Relaxed structures: Fm-3m Pt(110) on Pm-3m Pd3Sn(110)

2 cells of Pt(110) on 1 of Pd3Sn(110), with [001] along [001]; the film is strained by +1.5% and +1.5% in the plane and −1.5% along its normal. The learned potential PET-MAD placed the film on the substrate, for up to three pairs of terminations. DFT then relaxed up to 6 Å on each side of the interface, with the rest of the substrate held and the rest of the film rigid, and the same atoms of each slab alone.

The interface (15 Pd, 18 Pt and 5 Sn atoms), relaxed in r2SCAN+rVV10:
38
Lattice="3.9931 0 0 0 5.647 0 0 0 38.4" pbc="T T F"
Pd 0 0.004 6.889
Sn 0 2.829 6.854
Pd 1.997 1.433 8.137
Pd 1.996 4.222 8.14
Sn 0.001 0.001 9.601
Pd 0.001 2.826 9.602
Pd 1.996 1.411 10.978
Pd 1.996 4.237 10.978
Pd 0 0 12.393
Sn 0 2.824 12.393
Pd 1.996 1.412 13.804
Pd 1.996 4.235 13.804
Sn 0 0.001 15.207
Pd 0 2.824 15.201
Pd 1.997 1.419 16.608
Pd 1.997 4.236 16.604
Sn 0.001 2.822 18.018
Pd 0.001 5.646 18.005
Pd 1.997 1.401 19.396
Pd 1.997 4.236 19.392
Pt 0.001 2.818 20.752
Pt 0.001 5.641 20.779
Pt 1.999 1.41 22.126
Pt 1.999 4.227 22.125
Pt 0.005 2.82 23.495
Pt 0.005 5.643 23.513
Pt 2.003 1.409 24.851
Pt 2.003 4.231 24.851
Pt 0.007 2.82 26.229
Pt 0.007 5.644 26.229
Pt 2.004 1.408 27.567
Pt 2.004 4.232 27.567
Pt 0.009 2.82 28.915
Pt 0.009 5.644 28.915
Pt 2.012 1.407 30.421
Pt 2.012 4.231 30.421
Pt 0.016 2.817 31.542
Pt 0.016 5.641 31.542

The slab of Pm-3m Pd3Sn(110) alone (15 Pd and 5 Sn atoms), relaxed in r2SCAN+rVV10:
20
Lattice="3.9931 0 0 0 5.647 0 0 0 25.6" pbc="T T F"
Pd 0 0.004 6.618
Sn 0 2.829 6.582
Pd 1.997 1.433 7.866
Pd 1.996 4.222 7.868
Sn 0.001 0.001 9.329
Pd 0.001 2.826 9.33
Pd 1.996 1.411 10.706
Pd 1.996 4.237 10.706
Pd 0 0 12.121
Sn 0 2.824 12.121
Pd 1.996 1.412 13.533
Pd 1.996 4.235 13.533
Sn 0 0 14.923
Pd 0 2.823 14.955
Pd 1.996 1.407 16.319
Pd 1.996 4.241 16.318
Pd 3.992 5.646 17.704
Sn 3.992 2.822 17.806
Pd 1.996 1.405 19.015
Pd 1.996 4.238 19.013

The strained slab of Fm-3m Pt(110) alone (18 Pt atoms), relaxed in r2SCAN+rVV10:
18
Lattice="3.9931 0 0 0 5.647 0 0 0 24" pbc="T T F"
Pt 0.019 0.002 6.698
Pt 0.019 2.825 6.697
Pt 2.015 1.412 7.815
Pt 2.015 4.236 7.815
Pt 0.017 2.821 9.324
Pt 0.017 5.644 9.325
Pt 2.013 1.409 10.634
Pt 2.013 4.232 10.634
Pt 0.016 2.821 12.014
Pt 0.016 5.644 12.014
Pt 2.013 1.408 13.352
Pt 2.013 4.232 13.352
Pt 0.018 2.82 14.7
Pt 0.018 5.644 14.7
Pt 2.02 1.407 16.206
Pt 2.02 4.231 16.206
Pt 0.025 2.817 17.327
Pt 0.025 5.641 17.327

The interface (15 Pd, 18 Pt and 5 Sn atoms), relaxed in r2SCAN+rVV10:
38
Lattice="3.9931 0 0 0 5.647 0 0 0 38.4" pbc="T T F"
Pd 2 4.232 6.85
Pd 1.999 1.409 6.854
Sn 0.003 5.646 8.024
Pd 0.002 2.825 8.178
Pd 1.997 1.403 9.562
Pd 1.999 4.244 9.562
Pd 0.001 0.001 10.92
Sn 0.001 2.823 10.928
Pd 1.996 1.412 12.331
Pd 1.996 4.235 12.331
Sn 0 0 13.743
Pd 0 2.824 13.743
Pd 1.996 1.409 15.144
Pd 1.996 4.236 15.144
Sn 3.992 2.822 16.539
Pd 3.992 5.645 16.548
Pd 1.995 1.419 17.95
Pd 1.995 4.224 17.95
Sn 3.991 5.644 19.34
Pd 3.991 2.82 19.361
Pt 1.994 1.41 20.748
Pt 1.994 4.227 20.749
Pt 3.991 2.818 22.143
Pt 3.991 5.641 22.125
Pt 1.994 1.403 23.497
Pt 1.994 4.23 23.497
Pt 3.99 2.815 24.855
Pt 3.99 5.639 24.852
Pt 1.993 1.402 26.228
Pt 1.993 4.226 26.228
Pt 3.99 2.814 27.566
Pt 3.99 5.637 27.566
Pt 1.995 1.402 28.914
Pt 1.995 4.226 28.914
Pt 0.004 2.813 30.42
Pt 0.004 5.636 30.42
Pt 2.002 1.399 31.541
Pt 2.002 4.223 31.541

The slab of Pm-3m Pd3Sn(110) alone (15 Pd and 5 Sn atoms), relaxed in r2SCAN+rVV10:
20
Lattice="3.9931 0 0 0 5.647 0 0 0 25.6" pbc="T T F"
Pd 1.999 1.409 6.586
Pd 2 4.232 6.582
Sn 0.003 5.646 7.756
Pd 0.002 2.825 7.91
Pd 1.997 1.403 9.294
Pd 1.999 4.244 9.294
Pd 0.001 0.001 10.652
Sn 0.001 2.823 10.66
Pd 1.996 1.412 12.063
Pd 1.996 4.235 12.063
Sn 0 0 13.475
Pd 0 2.824 13.475
Pd 1.996 1.413 14.891
Pd 1.996 4.234 14.892
Pd 0 0 16.269
Sn 0 2.824 16.274
Pd 1.996 1.407 17.742
Pd 1.996 4.243 17.744
Sn 3.993 0.001 18.994
Pd 3.993 2.824 19.003

The interface (15 Pd, 18 Pt and 5 Sn atoms), relaxed in r2SCAN+rVV10:
38
Lattice="3.9931 0 0 0 5.647 0 0 0 40.32" pbc="T T F"
Pd 1.999 4.368 7.287
Sn 0.002 0.054 8.424
Pd 0.003 2.813 8.538
Pd 1.998 1.349 9.78
Pd 2.001 4.192 9.936
Pd 0.002 0.017 11.254
Sn 0.001 2.8 11.27
Pd 1.996 1.412 12.664
Pd 1.996 4.235 12.664
Sn 0 0 14.076
Pd 0 2.824 14.076
Pd 1.997 1.405 15.488
Pd 1.997 4.236 15.468
Sn 0 2.818 16.862
Pd 0 5.643 16.892
Pd 1.997 1.347 18.329
Pd 1.997 4.196 18.274
Pd 0.001 2.745 19.633
Sn 0.001 0.021 19.695
Pd 1.997 4.053 20.995
Pt 0.001 2.57 22.271
Pt 0.001 5.457 22.279
Pt 1.998 1.171 23.541
Pt 1.998 3.987 23.66
Pt 0.002 2.527 24.994
Pt 0.002 5.37 24.997
Pt 1.999 1.113 26.34
Pt 1.999 3.934 26.364
Pt 0.002 2.532 27.732
Pt 0.002 5.356 27.732
Pt 1.999 1.12 29.07
Pt 1.999 3.944 29.07
Pt 0.004 2.532 30.418
Pt 0.004 5.356 30.418
Pt 2.007 1.119 31.924
Pt 2.007 3.943 31.924
Pt 0.011 2.529 33.044
Pt 0.011 5.353 33.044

The slab of Pm-3m Pd3Sn(110) alone (15 Pd and 5 Sn atoms), relaxed in r2SCAN+rVV10:
20
Lattice="3.9931 0 0 0 5.647 0 0 0 26.88" pbc="T T F"
Pd 1.999 4.368 6.66
Sn 0.002 0.054 7.797
Pd 0.003 2.813 7.911
Pd 1.998 1.349 9.153
Pd 2.001 4.192 9.309
Pd 0.002 0.017 10.627
Sn 0.001 2.8 10.643
Pd 1.996 1.412 12.037
Pd 1.996 4.235 12.037
Sn 0 0 13.449
Pd 0 2.824 13.449
Pd 1.996 4.261 14.828
Pd 1.996 1.433 14.878
Sn 0 2.812 16.248
Pd 0 0.014 16.275
Pd 1.996 4.171 17.577
Pd 1.996 1.354 17.763
Pd 3.992 2.801 19.013
Sn 3.992 0.042 19.077
Pd 1.996 4.328 20.208
